Relaxed structures: Im-3m Na(100) on I4/m Ti4O5(001)

5 cells of Na(100) on 2 of Ti4O5(001), with [012] along [110]; the film is strained by −0.4% and −0.4% in the plane and +1.0% along its normal. The learned potential PET-MAD placed the film on the substrate, for up to three pairs of terminations. DFT then relaxed up to 6 Å on each side of the interface, with the rest of the substrate held and the rest of the film rigid, and the same atoms of each slab alone.

The interface (Na30O60Ti48), relaxed in r2SCAN+rVV10:
138
Lattice="6.5905 6.5905 0 -6.5905 6.5905 0 0 0 36" pbc="T T F"
O -0.625 2.101 6.528
O 3.282 3.294 6.518
O 0.589 4.484 6.518
O -2.086 5.875 6.522
O 4.505 5.875 6.522
O -4.528 7.3 6.519
O 2.063 7.3 6.519
O -0.624 8.691 6.528
O 3.282 9.884 6.518
O 0.589 11.074 6.518
Ti 1.371 2.575 6.762
Ti -1.396 4.013 6.763
Ti -4.127 5.297 6.789
Ti 2.463 5.297 6.789
Ti -2.495 7.865 6.785
Ti 4.095 7.865 6.785
Ti 1.371 9.165 6.762
Ti -1.396 10.604 6.763
Ti -0.79 1.863 8.613
Ti 0.771 4.711 8.602
Ti -1.912 6.03 8.603
Ti 4.679 6.03 8.603
Ti -4.697 7.155 8.604
Ti 1.893 7.155 8.604
Ti -0.79 8.453 8.613
Ti 0.771 11.301 8.602
O 1.233 2.61 8.693
O -1.255 3.976 8.692
O -0.007 6.585 8.689
O 6.583 6.585 8.689
O 1.233 9.201 8.693
O -1.255 10.566 8.692
O -3.829 5.234 8.776
O 2.761 5.234 8.776
O -2.786 7.953 8.769
O 3.804 7.953 8.769
O -0.589 2.01 10.73
O 0.578 4.576 10.729
O -2.061 5.95 10.744
O 4.529 5.95 10.744
O -4.538 7.228 10.743
O 2.053 7.228 10.743
O -0.589 8.6 10.73
O 0.578 11.166 10.729
Ti 1.41 2.635 10.782
O 3.292 3.291 10.801
Ti -1.42 3.954 10.784
Ti -4.037 5.154 10.784
Ti 2.553 5.154 10.784
Ti -2.561 8.016 10.774
Ti 4.03 8.016 10.774
Ti 1.41 9.225 10.782
O 3.292 9.881 10.801
Ti -1.42 10.544 10.784
Ti -0.738 1.889 12.755
Ti 0.754 4.671 12.752
Ti -1.856 5.899 12.771
Ti 4.732 5.896 12.772
O -6.581 6.591 12.806
O 0.018 6.572 12.805
Ti -4.729 7.312 12.78
Ti 1.86 7.312 12.771
O 3.885 7.849 12.838
Ti -0.733 8.463 12.753
Ti 0.736 11.286 12.751
O 1.238 2.669 12.89
O -1.242 3.923 12.87
O -3.896 5.358 12.859
O 2.697 5.356 12.868
O -2.709 7.845 12.851
O 1.238 9.269 12.864
O -1.25 10.509 12.862
O -2.018 6.008 14.839
O 4.57 6.014 14.83
O -0.608 8.638 14.835
O -0.631 2.038 14.864
O -3.295 3.315 14.916
O 0.636 4.532 14.899
O -4.538 7.205 14.894
O 2.047 7.196 14.852
Ti 3.986 8.037 14.943
O 0.618 11.145 14.862
O 3.263 3.286 14.962
Ti -1.411 4.016 14.995
Ti -3.976 5.194 15.001
Ti 2.638 5.184 15.025
Ti -2.576 8.036 14.973
Ti 1.402 9.188 15.013
Ti -1.444 10.595 14.97
Ti 1.353 2.557 15.095
Ti -1.891 5.857 16.849
Ti 4.696 5.859 16.837
Ti -0.626 8.507 16.839
Ti -0.606 1.899 16.89
Ti 0.769 4.731 16.925
Ti 1.876 7.364 16.863
Ti 0.816 11.269 16.873
O -1.205 3.902 17.039
O -0.001 6.6 17.003
Ti -4.709 7.334 16.951
O -2.623 7.83 16.998
O 3.951 7.845 16.956
O -1.191 10.499 17.01
O -3.855 5.335 17.056
O 2.718 5.378 17.1
O 1.313 9.309 17.097
O -0.002 13.127 17.073
O 1.316 2.736 17.193
Na -3.14 9.848 18.013
Na -3.193 3.272 18.168
Na 0.87 2.808 19.698
Na 2.724 6.14 19.67
Na -0.223 12.671 19.747
Na -3.693 6.705 20.777
Na 0.893 9.282 20.867
Na -0.398 5.651 20.999
Na 4.644 8.458 21.427
Na -2.603 10.372 21.568
Na 1.044 2.78 23.333
Na -0.155 12.157 23.34
Na -3.027 4.27 23.436
Na 2.321 6.682 23.384
Na -1.515 7.958 23.575
Na 3.686 4.127 25.451
Na -0.268 5.445 25.451
Na -4.222 6.763 25.451
Na 5.005 8.081 25.451
Na 1.05 9.399 25.451
Na 1.042 2.798 27.55
Na -2.912 4.116 27.55
Na 2.36 6.752 27.55
Na -1.594 8.07 27.55
Na -0.276 12.025 27.55
Na 3.68 4.119 29.678
Na -0.274 5.438 29.678
Na -4.228 6.756 29.678
Na 4.998 8.074 29.678
Na 1.044 9.392 29.678

The strained slab of Im-3m Na(100) alone (Na30), relaxed in r2SCAN+rVV10:
30
Lattice="6.5905 6.5905 0 -6.5905 6.5905 0 0 0 24" pbc="T T F"
Na 0.8 2.775 6.72
Na -3.153 4.102 6.707
Na 2.116 6.721 6.713
Na -1.841 8.055 6.712
Na -0.518 12.011 6.72
Na 3.433 4.091 8.89
Na -0.533 5.406 8.887
Na -4.474 6.731 8.889
Na 4.745 8.057 8.885
Na 0.804 9.363 8.884
Na 0.791 2.777 10.968
Na -3.165 4.094 10.973
Na 2.11 6.727 10.963
Na -1.842 8.052 10.966
Na -0.528 12.007 10.962
Na 3.428 4.097 13.067
Na -0.527 5.415 13.067
Na -4.481 6.734 13.067
Na 4.746 8.052 13.067
Na 0.791 9.37 13.067
Na 0.783 2.769 15.165
Na -3.171 4.087 15.165
Na 2.101 6.723 15.165
Na -1.853 8.041 15.165
Na -0.535 11.995 15.165
Na 3.421 4.09 17.293
Na -0.533 5.408 17.293
Na -4.487 6.726 17.293
Na 4.739 8.044 17.293
Na 0.785 9.363 17.293
